Relaxed crystal structures

BiMn2O6 (P-31m), relaxed in r2SCAN:
{"group": "P-31m", "cell": {"a": 4.936, "c": 4.742}, "sites": [["Bi", "1a", 0, 0, 0], ["Mn", "2d", "1/3", "2/3", 0.5], ["O", "6k", 0.3719, 0, 0.2807]]}

Bi5CoFe4O15 (P1), relaxed in r2SCAN:
{"group": "P1", "cell": {"a": 3.738, "b": 5.96, "c": 15.064, "alpha": 87.45, "beta": 88.67, "gamma": 88.6}, "sites": [["Bi", "1a", 0, 0, 0], ["Bi", "1a", 0.0016, 0.7967, 0.5982], ["Bi", "1a", -0.0073, 0.4002, 0.7998], ["Bi", "1a", 0.0228, 0.1839, 0.404], ["Bi", "1a", -0.0022, 0.5992, 0.2015], ["Co", "1a", 0.551, 0.7155, 0.423], ["Fe", "1a", 0.5453, 0.3217, 0.6248], ["Fe", "1a", 0.5504, 0.1215, 0.2274], ["Fe", "1a", 0.5483, 0.521, 0.0265], ["Fe", "1a", 0.5464, 0.9208, 0.8257], ["O", "1a", 0.0443, 0.4032, 0.6531], ["O", "1a", 0.0482, 0.1962, 0.2566], ["O", "1a", 0.0475, 0.6019, 0.0548], ["O", "1a", 0.0459, -0.0011, 0.8544], ["O", "1a", 0.0474, 0.8086, 0.4523], ["O", "1a", 0.5566, 0.3981, 0.1526], ["O", "1a", 0.5502, 0.6033, 0.5501], ["O", "1a", 0.5529, 0.1998, 0.7512], ["O", "1a", 0.5488, 0.0101, 0.3563], ["O", "1a", 0.5527, 0.8034, 0.9532], ["O", "1a", 0.574, 0.4921, 0.3517], ["O", "1a", 0.5796, 0.2772, 0.9554], ["O", "1a", 0.5715, 0.0772, 0.5548], ["O", "1a", 0.5774, 0.8719, 0.1596], ["O", "1a", 0.5726, 0.6724, 0.7571]]}

Bi5CoFe4O15 (R3c), relaxed in r2SCAN:
{"group": "R3c", "cell": {"a": 5.537, "c": 68.609}, "sites": [["Bi", "6a", 0, 0, 0], ["Bi", "6a", 0, 0, 0.2005], ["Bi", "6a", 0, 0, 0.399], ["Bi", "6a", 0, 0, 0.5994], ["Bi", "6a", 0, 0, 0.7999], ["Co", "6a", 0, 0, 0.0427], ["Fe", "6a", 0, 0, 0.2447], ["Fe", "6a", 0, 0, 0.4444], ["Fe", "6a", 0, 0, 0.6446], ["Fe", "6a", 0, 0, 0.8448], ["O", "18b", 0.8936, 0.6579, 0.0571], ["O", "18b", 0.893, 0.6491, 0.2574], ["O", "18b", 0.8935, 0.649, 0.4575], ["O", "18b", 0.8893, 0.6487, 0.6579], ["O", "18b", 0.8806, 0.6447, 0.8582]]}
